Relaxed structures: Pm-3m FeCo(110) on Pnma CaH2(011)

4 cells of FeCo(110) on 1 of CaH2(011), with [001] along [100]; the film is strained by +4.0% and −4.5% in the plane and +0.3% along its normal. The learned potential PET-MAD placed the film on the substrate, for up to three pairs of terminations. DFT then relaxed up to 6 Å on each side of the interface, with the rest of the substrate held and the rest of the film rigid, and the same atoms of each slab alone.

The interface (24 Ca, 24 Co, 24 Fe and 48 H atoms), relaxed in r2SCAN+rVV10:
120
Lattice="5.8846 0 0 0 7.6349 0 0 0 43.2" pbc="T T F"
H 5.413 2.23 6.9
H 3.401 6.04 6.904
H 2.017 0.599 7.381
H 0.926 4.416 7.379
Ca 4.273 0.44 7.632
Ca 4.554 4.259 7.632
Ca 1.358 2.46 8.396
Ca 1.585 6.278 8.396
H 3.586 2.398 8.524
H 5.243 6.22 8.524
H 0.002 0.917 9.445
H 2.94 4.734 9.438
H 3.139 0.016 9.798
H 5.687 3.834 9.792
H 2.047 2.345 10.566
H 0.897 6.162 10.565
Ca 4.296 2.132 10.697
Ca 4.53 5.95 10.698
Ca 1.392 0.461 11.55
Ca 1.551 4.279 11.551
H 5.027 0.241 11.72
H 3.801 4.057 11.719
H 0.158 2.591 12.463
H 2.784 6.408 12.463
H 3.101 1.701 12.929
H 5.726 5.518 12.929
H 0.845 0.217 13.707
H 2.097 4.034 13.707
Ca 4.352 3.793 13.833
Ca 4.475 7.61 13.833
Ca 1.41 2.143 14.698
Ca 1.533 5.96 14.698
H 5.04 1.901 14.824
H 3.787 5.719 14.824
H 2.784 0.417 15.602
H 0.158 4.235 15.602
H 3.101 3.345 16.068
H 5.726 7.162 16.068
H 0.845 1.861 16.845
H 2.097 5.678 16.845
Ca 4.475 1.619 16.972
Ca 4.352 5.437 16.972
Ca 1.41 3.787 17.836
Ca 1.533 7.604 17.836
H 5.04 3.545 17.962
H 3.787 7.363 17.962
H 2.784 2.061 18.74
H 0.158 5.879 18.74
H 5.726 1.171 19.206
H 3.101 4.989 19.206
H 0.843 3.493 19.984
H 2.092 7.348 19.97
Ca 4.475 3.263 20.128
Ca 4.343 7.109 20.13
Ca 1.396 5.441 20.879
Ca 1.554 1.623 20.966
H 3.802 1.384 21.149
H 5.018 5.196 21.071
H 2.793 3.737 21.882
H 0.145 7.556 21.872
H 3.173 6.681 22.271
H 5.634 2.808 22.41
H 0.756 5.178 22.918
H 2.172 1.425 23.105
Ca 4.447 4.925 23.278
Ca 4.369 1.029 23.405
Ca 1.41 7.071 23.821
Ca 1.51 3.413 23.912
H 5.173 6.615 24.465
H 2.586 5.379 24.6
H 3.797 3.031 24.892
H 0.4 1.266 25.005
Fe 5.298 5.996 26.137
Fe 5.287 2.13 26.236
Fe 2.363 5.894 26.23
Co 3.81 4.007 26.314
Co 3.748 0.206 26.437
Co 0.838 0.257 26.429
Fe 2.365 2.114 26.377
Co 0.823 4.054 26.489
Fe 2.319 0.21 28.317
Fe 5.26 0.22 28.314
Co 0.851 2.139 28.34
Co 3.804 2.139 28.326
Fe 2.336 4.054 28.316
Fe 5.244 4.054 28.295
Co 3.795 5.938 28.303
Co 0.848 5.967 28.314
Co 0.851 0.227 30.318
Co 3.794 0.223 30.313
Fe 2.324 2.133 30.309
Fe 5.268 2.135 30.31
Co 0.851 4.046 30.309
Co 3.794 4.042 30.316
Fe 5.266 5.95 30.297
Fe 2.322 5.951 30.299
Fe 2.322 0.225 32.301
Fe 5.265 0.225 32.301
Co 0.851 2.134 32.301
Co 3.794 2.134 32.301
Fe 2.322 4.043 32.301
Fe 5.265 4.043 32.301
Co 0.851 5.952 32.301
Co 3.794 5.952 32.301
Co 0.851 0.225 34.306
Co 3.794 0.225 34.306
Fe 2.322 2.134 34.306
Fe 5.265 2.134 34.306
Co 0.851 4.043 34.306
Co 3.794 4.043 34.306
Fe 2.322 5.952 34.306
Fe 5.265 5.952 34.306
Fe 2.322 0.225 36.311
Fe 5.265 0.225 36.311
Co 0.851 2.134 36.311
Co 3.794 2.134 36.311
Fe 2.322 4.043 36.311
Fe 5.265 4.043 36.311
Co 0.851 5.952 36.311
Co 3.794 5.952 36.311

The slab of Pnma CaH2(011) alone (24 Ca and 48 H atoms), relaxed in r2SCAN+rVV10:
72
Lattice="5.8846 0 0 0 7.6349 0 0 0 32" pbc="T T F"
H 5.413 2.23 7.069
H 3.401 6.04 7.073
H 0.926 4.416 7.548
H 2.017 0.599 7.551
Ca 4.273 0.44 7.801
Ca 4.554 4.259 7.801
Ca 1.358 2.46 8.565
Ca 1.585 6.278 8.565
H 3.586 2.398 8.694
H 5.243 6.22 8.693
H 0.002 0.917 9.614
H 2.94 4.734 9.607
H 3.139 0.016 9.967
H 5.687 3.834 9.961
H 2.047 2.345 10.735
H 0.897 6.162 10.734
Ca 4.296 2.132 10.866
Ca 4.53 5.95 10.867
Ca 1.392 0.461 11.719
Ca 1.551 4.279 11.72
H 5.027 0.241 11.889
H 3.801 4.057 11.888
H 0.158 2.591 12.633
H 2.784 6.408 12.633
H 3.101 1.701 13.099
H 5.726 5.518 13.099
H 0.845 0.217 13.876
H 2.097 4.034 13.876
Ca 4.352 3.793 14.002
Ca 4.475 7.61 14.002
Ca 1.41 2.143 14.867
Ca 1.533 5.96 14.867
H 5.04 1.901 14.993
H 3.787 5.719 14.993
H 2.784 0.417 15.771
H 0.158 4.235 15.771
H 3.101 3.345 16.237
H 5.726 7.162 16.237
H 0.845 1.861 17.014
H 2.097 5.678 17.014
Ca 4.475 1.619 17.141
Ca 4.352 5.437 17.141
Ca 1.41 3.787 18.005
Ca 1.533 7.604 18.005
H 5.04 3.545 18.131
H 3.787 7.363 18.131
H 2.784 2.061 18.909
H 0.158 5.879 18.909
H 5.726 1.171 19.375
H 3.101 4.989 19.375
H 0.863 3.512 20.133
H 2.079 7.33 20.133
Ca 4.5 3.299 20.275
Ca 4.327 7.116 20.274
Ca 1.589 1.618 21.139
Ca 1.353 5.436 21.139
H 3.842 1.418 21.281
H 4.985 5.236 21.28
H 2.748 3.741 22.07
H 0.195 7.558 22.071
H 5.872 2.836 22.41
H 2.955 6.654 22.41
H 2.3 1.345 23.338
H 0.642 5.162 23.336
Ca 4.523 1.292 23.439
Ca 4.304 5.11 23.439
Ca 1.613 3.313 24.195
Ca 1.329 7.13 24.196
H 3.873 3.156 24.477
H 4.955 6.973 24.478
H 0.448 1.525 24.907
H 2.494 5.343 24.908

The strained slab of Pm-3m FeCo(110) alone (24 Co and 24 Fe atoms), relaxed in r2SCAN+rVV10:
48
Lattice="5.8846 0 0 0 7.6349 0 0 0 23.04" pbc="T T F"
Fe 2.272 2.196 6.512
Fe 5.214 2.195 6.512
Fe 2.272 6.013 6.512
Fe 5.214 6.014 6.512
Co 0.801 0.287 6.647
Co 3.742 0.287 6.647
Co 0.8 4.104 6.647
Co 3.743 4.104 6.647
Fe 2.272 0.288 8.522
Fe 5.214 0.286 8.522
Fe 2.272 4.104 8.522
Fe 5.214 4.105 8.522
Co 0.8 2.195 8.553
Co 3.743 2.195 8.553
Co 0.801 6.013 8.553
Co 3.742 6.013 8.553
Co 0.801 0.288 10.538
Co 3.742 0.288 10.538
Fe 2.272 2.197 10.532
Fe 5.214 2.196 10.533
Co 0.8 4.106 10.538
Co 3.743 4.106 10.538
Fe 2.272 6.014 10.533
Fe 5.214 6.015 10.532
Fe 2.272 0.288 12.523
Fe 5.214 0.288 12.523
Co 0.8 2.197 12.523
Co 3.743 2.197 12.523
Fe 2.272 4.105 12.523
Fe 5.214 4.105 12.523
Co 0.8 6.014 12.523
Co 3.743 6.014 12.523
Co 0.8 0.288 14.528
Co 3.743 0.288 14.528
Fe 2.272 2.197 14.528
Fe 5.214 2.197 14.528
Co 0.8 4.105 14.528
Co 3.743 4.105 14.528
Fe 2.272 6.014 14.528
Fe 5.214 6.014 14.528
Fe 2.272 0.288 16.533
Fe 5.214 0.288 16.533
Co 0.8 2.197 16.533
Co 3.743 2.197 16.533
Fe 2.272 4.105 16.533
Fe 5.214 4.105 16.533
Co 0.8 6.014 16.533
Co 3.743 6.014 16.533
